Relaxed structures: P63/mmc Co(0001) on P63/mmc Cd(0001)

4 cells of Co(0001) on 3 of Cd(0001), with [2-1-10] along [1-100]; the film is strained by +4.7% and +4.7% in the plane and −5.1% along its normal. The learned potential PET-MAD placed the film on the substrate, for up to three pairs of terminations. DFT then relaxed up to 6 Å on each side of the interface, with the rest of the substrate held and the rest of the film rigid, and the same atoms of each slab alone.

The interface (Cd15Co24), relaxed in r2SCAN+rVV10:
39
Lattice="0 5.1631 0 -4.4714 -2.5815 0 0 0 35.84" pbc="T T F"
Cd -2.986 -1.722 6.605
Cd -1.495 0.86 6.605
Cd -0.005 3.441 6.605
Cd -1.493 -0.859 9.417
Cd -2.984 1.722 9.417
Cd -0.003 1.722 9.417
Cd -2.981 -1.721 12.14
Cd -1.49 0.861 12.14
Cd 0 3.442 12.14
Cd -3.007 1.724 14.767
Cd -0.002 1.727 14.767
Cd -1.502 4.286 14.766
Cd -1.497 0.85 17.265
Cd -2.987 3.428 17.413
Cd -0.005 3.429 17.436
Co -3.708 2.139 19.74
Co -3.739 -0.464 19.75
Co -1.506 3.444 19.751
Co -1.497 0.838 19.86
Co -4.469 0.853 21.632
Co -4.457 -1.735 21.658
Co -2.251 -0.457 21.663
Co -2.24 2.158 21.658
Co -1.495 0.843 23.646
Co -3.737 -0.44 23.651
Co -3.734 2.127 23.651
Co -1.487 3.425 23.651
Co -2.237 -0.442 25.572
Co -0.001 0.849 25.572
Co -2.237 2.14 25.572
Co -0.001 3.431 25.572
Co -3.727 -0.442 27.471
Co -1.492 0.849 27.471
Co -3.727 2.14 27.471
Co -1.492 3.431 27.471
Co -2.237 -0.442 29.369
Co -0.001 0.849 29.369
Co -2.237 2.14 29.369
Co -0.001 3.431 29.369

The strained slab of P63/mmc Co(0001) alone (Co24), relaxed in r2SCAN+rVV10:
24
Lattice="0 5.1631 0 -4.4714 -2.5815 0 0 0 23.04" pbc="T T F"
Co -3.733 -0.452 6.694
Co -1.498 0.839 6.694
Co -3.733 2.13 6.694
Co -1.498 3.421 6.694
Co -2.248 -0.461 8.553
Co -0.012 0.83 8.553
Co -2.248 2.121 8.553
Co -0.012 3.412 8.553
Co -3.727 -0.44 10.551
Co -1.491 0.851 10.551
Co -3.727 2.141 10.551
Co -1.491 3.432 10.551
Co -2.238 -0.444 12.469
Co -0.003 0.847 12.469
Co -2.238 2.138 12.469
Co -0.003 3.428 12.469
Co -3.729 -0.444 14.368
Co -1.493 0.847 14.368
Co -3.729 2.138 14.368
Co -1.493 3.428 14.368
Co -2.238 -0.444 16.266
Co -0.003 0.847 16.266
Co -2.238 2.138 16.266
Co -0.003 3.428 16.266
